Relaxed structures from a DFT study of the aqueous cleavage of the Ge-N bond of Ge(OH)3-NHGeH3 (a cluster model of germanium oxynitride) by HF2⁻; 3 further explicit waters

They can include metastable forms and fragments. Learned potentials proposed many of the starting structures.

The reactants' complex (2 F, 2 Ge, 14 H, 1 N and 6 O atoms, charge -1, singlet), relaxed in B3LYP-D4 in a continuum of water:
25
pbc="F F F"
O -2.033 -1.421 1.03
Ge -0.869 -1.002 -0.226
O -0.263 -2.518 -0.892
O -1.595 0.019 -1.476
N 0.584 -0.048 0.564
Ge 1.641 -0.863 1.978
F 1.909 0.765 -1.617
F -0.572 2.301 1.115
O 1.715 -1.644 -2.523
O -0.225 2.353 -1.522
O -2.574 1.005 2.103
H -2.329 -0.579 1.478
H 0.463 -2.306 -1.543
H -1.147 0.908 -1.559
H 0.183 0.871 0.908
H 2.239 -2.125 1.357
H 2.679 0.206 2.322
H 0.651 -1.146 3.108
H -3.389 1.39 1.749
H 1.44 -1.6 -3.451
H 1.805 -0.688 -2.228
H 0.634 1.865 -1.618
H 1.222 0.232 -0.235
H -0.339 2.465 -0.543
H -1.829 1.56 1.719

The products' complex (2 F, 2 Ge, 14 H, 1 N and 6 O atoms, charge -1, singlet), relaxed in B3LYP-D4 in a continuum of water:
25
pbc="F F F"
O -0.816 1.699 -0.717
Ge -1.863 0.913 0.556
O -3.664 1.04 0.434
O -1.91 -0.709 -0.291
N 1.601 0.271 -1.01
Ge 2.801 0.793 0.429
F -1.877 2.623 1.436
F 0.442 -2.094 -0.639
O 0.658 -1.919 2
O -1.085 0.255 2.065
O -0.336 -2.6 -3.087
H -0.657 2.623 -0.467
H -3.947 1.877 0.833
H -1.036 -1.151 -0.364
H 0.76 0.89 -1.018
H 1.878 1.07 1.612
H 3.727 -0.407 0.622
H 3.513 2.04 -0.101
H 1.231 -0.71 -0.881
H 0.63 -2.07 1.024
H 0.064 -1.145 2.112
H -0.922 0.98 2.688
H 2.059 0.327 -1.925
H -1.205 -2.177 -3.156
H -0.046 -2.419 -2.154

An intermediate (2 F, 2 Ge, 14 H, 1 N and 6 O atoms, charge -1, singlet), relaxed in B3LYP-D4 in a continuum of water:
25
pbc="F F F"
O -1.805 -0.019 -1.83
Ge -1.746 0.954 -0.333
O -1.502 2.74 -0.466
O -1.961 0.135 1.273
N 0.251 0.79 -0.039
Ge 0.971 1.349 1.669
F -3.597 1.198 -0.436
F 1.253 -1.837 -0.36
O -0.723 -2.413 1.315
O 3.656 -1.111 0.365
O 0.492 -1.232 -2.743
H -0.946 -0.412 -2.126
H -2.359 3.177 -0.59
H -2.904 0.082 1.494
H 0.715 1.332 -0.776
H 0.122 2.53 2.14
H 0.868 0.124 2.576
H 2.425 1.747 1.382
H 0.56 -0.193 -0.18
H 0.03 -2.247 0.697
H -1.188 -1.551 1.349
H 3.58 -0.18 0.621
H 2.735 -1.375 0.097
H 0.239 -2.026 -3.236
H 0.832 -1.562 -1.863

An intermediate (2 F, 2 Ge, 14 H, 1 N and 6 O atoms, charge -1, singlet), relaxed in B3LYP-D4 in a continuum of water:
25
pbc="F F F"
O -0.942 -1.509 1.191
Ge 0.726 -0.659 1.041
O 2.376 0.242 0.88
O 1.125 -1.742 -0.428
N -0.141 0.737 -0.212
Ge -1.242 2.117 0.545
F 1.471 -1.845 2.268
F 0.275 0.459 2.481
O 2.609 1.797 -1.29
O -0.739 -1.964 -2.432
O -2.865 -1.306 -0.66
H -1.317 -1.31 2.06
H 2.551 0.743 1.69
H 2.024 -1.555 -0.736
H 0.611 1.181 -0.756
H -1.901 2.821 -0.653
H -0.308 3.059 1.305
H -2.283 1.429 1.428
H -0.03 -1.894 -1.746
H 2.926 1.233 -2.011
H 2.617 1.211 -0.485
H -1.554 -1.743 -1.934
H -0.7 0.216 -0.894
H -3.108 -0.369 -0.716
H -2.181 -1.349 0.066
